Relaxed structures: C2/m Ga2O3(100) on F-43m SiGe(110)

4 cells of Ga2O3(100) on 3 of SiGe(110), with [001] along [001]; the film is strained by −3.5% and −4.8% in the plane and +5.1% along its normal. The learned potential PET-MAD placed the film on the substrate, for up to three pairs of terminations. DFT then relaxed up to 6 Å on each side of the interface, with the rest of the substrate held and the rest of the film rigid, and the same atoms of each slab alone.

The interface (64 Ga, 36 Ge, 6 H, 96 O and 36 Si atoms), relaxed in r2SCAN+rVV10:
238
Lattice="0 5.5305 0 -11.7319 0 0 0 0 61.44" pbc="T T F"
H -9.77 3.64 6.839
H -5.859 3.64 6.839
H -1.949 3.64 6.839
H -11.718 0.519 6.869
H -7.808 0.519 6.869
H -3.897 0.519 6.869
Si -11.725 1.399 8.076
Si -7.814 1.399 8.076
Si -3.903 1.399 8.076
Ge -9.769 2.748 8.091
Ge -5.858 2.748 8.091
Ge -1.948 2.748 8.091
Ge -11.725 0.002 10.011
Ge -7.814 0.002 10.011
Ge -3.903 0.002 10.011
Si -9.771 4.153 10.01
Si -5.86 4.153 10.01
Si -1.95 4.153 10.01
Si -11.729 1.384 11.964
Si -7.819 1.384 11.964
Si -3.908 1.384 11.964
Ge -9.773 2.767 11.966
Ge -5.862 2.767 11.966
Ge -1.952 2.767 11.966
Ge -7.821 0 13.92
Ge -3.911 0 13.92
Ge 0 0 13.92
Si -9.777 4.148 13.92
Si -5.866 4.148 13.92
Si -1.955 4.148 13.92
Si -7.821 1.383 15.875
Si -3.911 1.383 15.875
Si 0 1.383 15.875
Ge -9.777 2.765 15.875
Ge -5.866 2.765 15.875
Ge -1.955 2.765 15.875
Ge -7.821 0 17.83
Ge -3.911 0 17.83
Ge 0 0 17.83
Si -9.777 4.148 17.83
Si -5.866 4.148 17.83
Si -1.955 4.148 17.83
Si -7.821 1.383 19.786
Si -3.911 1.383 19.786
Si 0 1.383 19.786
Ge -9.777 2.765 19.786
Ge -5.866 2.765 19.786
Ge -1.955 2.765 19.786
Ge -7.821 0 21.741
Ge -3.911 0 21.741
Ge 0 0 21.741
Si -9.777 4.148 21.741
Si -5.866 4.148 21.741
Si -1.955 4.148 21.741
Si -7.821 1.383 23.696
Si -3.911 1.383 23.696
Si 0 1.383 23.696
Ge -9.777 2.765 23.696
Ge -5.866 2.765 23.696
Ge -1.955 2.765 23.696
Ge -11.693 5.479 25.571
Ge -3.928 5.485 25.584
Ge -7.81 0.041 25.676
Si -9.724 4.121 25.725
Si -5.89 4.117 25.725
Si -1.951 4.16 25.651
Si -11.709 1.422 27.403
Si -3.885 1.368 27.468
Ge -1.944 2.737 27.587
Si -7.805 1.327 27.709
Ge -5.841 2.731 27.757
Ge -9.759 2.771 27.784
Ge -0.073 0.079 29.282
Ge -3.811 0.006 29.365
Si -1.899 4.125 29.566
Ge -7.769 5.439 29.606
Si -5.731 4.16 29.738
Si -9.879 4.277 29.746
Ga -0.604 1.575 31.151
O -1.769 3.341 31.161
O -5.288 3.405 31.313
O -10.37 3.626 31.322
Ga -3.564 1.47 31.368
O -10.748 0.935 31.944
O -7.859 3.243 31.866
O -1.996 0.619 31.958
O -5.153 0.688 31.965
O -7.971 0.737 32.072
Ga -6.513 1.933 32.089
Ga -9.323 2.078 32.134
Ga -1.944 4.492 32.762
Ga -4.977 4.612 32.826
Ga -10.754 4.849 32.802
Ga -7.873 4.705 32.981
O -3.545 1.974 33.71
O -0.575 2.072 33.785
O -3.449 4.563 33.788
O -0.492 4.659 33.832
O -6.435 2.024 33.975
O -9.391 2.085 34.009
O -6.372 4.643 33.99
O -9.383 4.709 33.982
Ga -2.062 1.926 34.777
Ga -4.888 1.936 34.932
Ga -10.949 1.986 34.959
Ga -7.907 1.966 35.052
O -2.037 0.431 35.841
O -4.912 0.424 35.933
Ga -3.468 4.735 35.878
Ga -9.386 4.802 35.944
Ga -6.4 4.778 35.943
Ga -0.572 4.765 35.879
O -7.884 0.435 35.99
O -10.864 0.464 35.953
O -2.031 3.386 36.016
O -10.842 3.438 36.102
O -7.892 3.446 36.117
O -4.935 3.4 36.077
O -9.357 4.536 37.956
O -6.424 4.536 37.956
O -3.492 4.536 37.956
O -0.558 4.536 37.956
O -9.358 1.98 38.071
O -6.425 1.98 38.071
O -3.492 1.98 38.071
O -0.559 1.98 38.071
Ga -10.824 3.182 38.129
Ga -7.891 3.182 38.129
Ga -4.958 3.182 38.129
Ga -2.025 3.182 38.129
Ga -9.358 0.476 39.081
Ga -6.425 0.476 39.081
Ga -3.492 0.476 39.081
Ga -0.559 0.476 39.081
O -10.824 3.321 40.1
O -7.891 3.321 40.1
O -4.958 3.321 40.1
O -2.026 3.321 40.1
O -10.824 0.462 40.169
O -7.891 0.462 40.169
O -4.958 0.462 40.169
O -2.025 0.462 40.169
Ga -9.358 3.308 41.189
Ga -6.425 3.308 41.189
Ga -3.492 3.308 41.189
Ga -0.559 3.308 41.189
Ga -10.824 0.603 42.14
Ga -7.891 0.603 42.14
Ga -4.958 0.603 42.14
Ga -2.025 0.603 42.14
O -9.358 1.803 42.2
O -6.425 1.803 42.2
O -3.492 1.803 42.2
O -0.559 1.803 42.2
O -9.358 4.779 42.312
O -6.425 4.779 42.312
O -3.492 4.779 42.312
O -0.559 4.779 42.312
O -10.824 0.394 44.203
O -7.891 0.394 44.203
O -4.958 0.394 44.203
O -2.025 0.394 44.203
O -10.824 3.369 44.317
O -7.891 3.369 44.317
O -4.958 3.369 44.317
O -2.025 3.369 44.317
Ga -9.357 4.57 44.375
Ga -6.425 4.57 44.375
Ga -3.492 4.57 44.375
Ga -0.559 4.57 44.375
Ga -10.824 1.864 45.328
Ga -7.891 1.864 45.328
Ga -4.958 1.864 45.328
Ga -2.025 1.864 45.328
O -9.358 4.709 46.347
O -6.425 4.709 46.347
O -3.492 4.709 46.347
O -0.559 4.709 46.347
O -9.358 1.85 46.416
O -6.425 1.85 46.416
O -3.492 1.85 46.416
O -0.559 1.85 46.416
Ga -10.824 4.696 47.435
Ga -7.891 4.696 47.435
Ga -4.958 4.696 47.435
Ga -2.025 4.696 47.435
Ga -9.358 1.991 48.387
Ga -6.425 1.991 48.387
Ga -3.492 1.991 48.387
Ga -0.559 1.991 48.387
O -10.824 3.192 48.446
O -7.891 3.192 48.446
O -4.958 3.192 48.446
O -2.025 3.192 48.446
O -10.825 0.637 48.559
O -7.892 0.637 48.559
O -4.958 0.637 48.559
O -2.026 0.637 48.559
O -9.359 1.757 50.437
O -6.426 1.757 50.437
O -3.494 1.757 50.437
O -0.56 1.757 50.437
O -9.36 4.745 50.522
O -6.427 4.745 50.522
O -3.494 4.745 50.522
O -0.561 4.745 50.522
Ga -10.826 0.408 50.637
Ga -7.894 0.408 50.637
Ga -4.96 0.408 50.637
Ga -2.028 0.408 50.637
Ga -9.358 3.239 51.51
Ga -6.425 3.239 51.51
Ga -3.492 3.239 51.51
Ga -0.559 3.239 51.51
O -10.824 0.489 52.623
O -7.891 0.489 52.623
O -4.958 0.489 52.623
O -2.025 0.489 52.623
O -10.825 3.215 52.578
O -7.892 3.215 52.578
O -4.959 3.215 52.578
O -2.026 3.215 52.578
Ga -9.358 0.48 53.738
Ga -6.425 0.48 53.738
Ga -3.492 0.48 53.738
Ga -0.559 0.48 53.738
Ga -10.825 3.237 54.488
Ga -7.892 3.237 54.488
Ga -4.959 3.237 54.488
Ga -2.026 3.237 54.488
O -9.358 4.477 54.748
O -6.425 4.477 54.748
O -3.492 4.477 54.748
O -0.559 4.477 54.748
O -9.36 2.001 54.768
O -6.427 2.001 54.768
O -3.494 2.001 54.768
O -0.561 2.001 54.768

The strained slab of C2/m Ga2O3(100) alone (64 Ga and 96 O atoms), relaxed in r2SCAN+rVV10:
160
Lattice="0 5.5305 0 -11.7319 0 0 0 0 38.4" pbc="T T F"
O -10.78 0.63 7.718
O -7.847 0.63 7.719
O -4.914 0.63 7.718
O -1.981 0.63 7.718
O -10.78 3.112 7.699
O -7.847 3.111 7.699
O -4.914 3.111 7.699
O -1.981 3.111 7.699
Ga -9.314 1.873 7.963
Ga -6.38 1.873 7.963
Ga -3.447 1.873 7.963
Ga -0.514 1.873 7.963
Ga -10.78 4.63 8.732
Ga -7.847 4.63 8.732
Ga -4.914 4.63 8.731
Ga -1.981 4.63 8.732
O -9.313 4.62 9.842
O -6.38 4.62 9.842
O -3.448 4.62 9.842
O -0.515 4.62 9.842
O -9.313 1.895 9.874
O -6.38 1.895 9.874
O -3.447 1.895 9.874
O -0.514 1.895 9.874
Ga -10.78 1.87 10.94
Ga -7.847 1.87 10.94
Ga -4.914 1.87 10.94
Ga -1.981 1.87 10.94
Ga -9.313 4.703 11.829
Ga -6.38 4.703 11.829
Ga -3.447 4.703 11.829
Ga -0.514 4.703 11.829
O -10.78 0.365 11.93
O -7.847 0.365 11.93
O -4.914 0.365 11.93
O -1.981 0.365 11.93
O -10.78 3.352 12.02
O -7.847 3.352 12.02
O -4.914 3.352 12.02
O -1.981 3.352 12.02
O -9.313 4.471 13.899
O -6.38 4.471 13.899
O -3.447 4.471 13.899
O -0.514 4.471 13.899
O -9.313 1.916 14.013
O -6.38 1.916 14.013
O -3.447 1.916 14.013
O -0.514 1.916 14.013
Ga -10.779 3.117 14.071
Ga -7.846 3.117 14.071
Ga -4.913 3.117 14.071
Ga -1.98 3.117 14.071
Ga -9.313 0.412 15.024
Ga -6.38 0.412 15.024
Ga -3.447 0.412 15.024
Ga -0.514 0.412 15.024
O -10.78 3.256 16.043
O -7.847 3.256 16.043
O -4.914 3.256 16.043
O -1.981 3.256 16.043
O -10.78 0.398 16.112
O -7.847 0.398 16.112
O -4.914 0.398 16.112
O -1.98 0.398 16.112
Ga -9.313 3.244 17.131
Ga -6.38 3.244 17.131
Ga -3.447 3.244 17.131
Ga -0.514 3.244 17.131
Ga -10.779 0.539 18.083
Ga -7.846 0.539 18.083
Ga -4.913 0.539 18.083
Ga -1.98 0.539 18.083
O -9.313 1.739 18.142
O -6.38 1.739 18.142
O -3.447 1.739 18.142
O -0.514 1.739 18.142
O -9.313 4.715 18.255
O -6.38 4.715 18.255
O -3.447 4.715 18.255
O -0.514 4.715 18.255
O -10.779 0.329 20.145
O -7.846 0.329 20.145
O -4.913 0.329 20.145
O -1.98 0.329 20.145
O -10.78 3.304 20.259
O -7.847 3.304 20.259
O -4.914 3.304 20.259
O -1.98 3.304 20.259
Ga -9.313 4.505 20.317
Ga -6.38 4.505 20.317
Ga -3.447 4.505 20.317
Ga -0.514 4.505 20.317
Ga -10.779 1.8 21.27
Ga -7.846 1.8 21.27
Ga -4.913 1.8 21.27
Ga -1.98 1.8 21.27
O -9.313 4.644 22.289
O -6.38 4.644 22.289
O -3.447 4.644 22.289
O -0.514 4.644 22.289
O -9.313 1.786 22.358
O -6.38 1.786 22.358
O -3.447 1.786 22.358
O -0.514 1.786 22.358
Ga -10.78 4.632 23.377
Ga -7.847 4.632 23.377
Ga -4.914 4.632 23.377
Ga -1.981 4.632 23.377
Ga -9.313 1.927 24.329
Ga -6.38 1.927 24.329
Ga -3.447 1.927 24.329
Ga -0.514 1.927 24.329
O -10.779 3.127 24.388
O -7.846 3.127 24.388
O -4.914 3.127 24.388
O -1.98 3.127 24.388
O -10.78 0.573 24.501
O -7.847 0.573 24.501
O -4.914 0.573 24.501
O -1.981 0.573 24.501
O -9.315 1.692 26.379
O -6.382 1.692 26.379
O -3.449 1.692 26.379
O -0.516 1.692 26.379
O -9.316 4.681 26.464
O -6.383 4.681 26.464
O -3.45 4.681 26.464
O -0.517 4.681 26.464
Ga -10.782 0.343 26.579
Ga -7.849 0.343 26.579
Ga -4.916 0.343 26.579
Ga -1.983 0.343 26.579
Ga -9.313 3.175 27.453
Ga -6.381 3.175 27.453
Ga -3.448 3.175 27.453
Ga -0.515 3.175 27.453
O -10.78 3.15 28.52
O -7.847 3.15 28.52
O -4.914 3.15 28.52
O -1.981 3.15 28.52
O -10.78 0.425 28.566
O -7.847 0.425 28.566
O -4.914 0.425 28.566
O -1.981 0.425 28.566
Ga -9.313 0.415 29.68
Ga -6.38 0.415 29.68
Ga -3.448 0.415 29.68
Ga -0.515 0.415 29.68
Ga -10.781 3.173 30.431
Ga -7.848 3.173 30.431
Ga -4.915 3.173 30.431
Ga -1.982 3.173 30.431
O -9.315 1.936 30.71
O -6.382 1.936 30.71
O -3.449 1.936 30.71
O -0.516 1.936 30.71
O -9.313 4.413 30.691
O -6.38 4.413 30.691
O -3.447 4.413 30.691
O -0.514 4.413 30.691
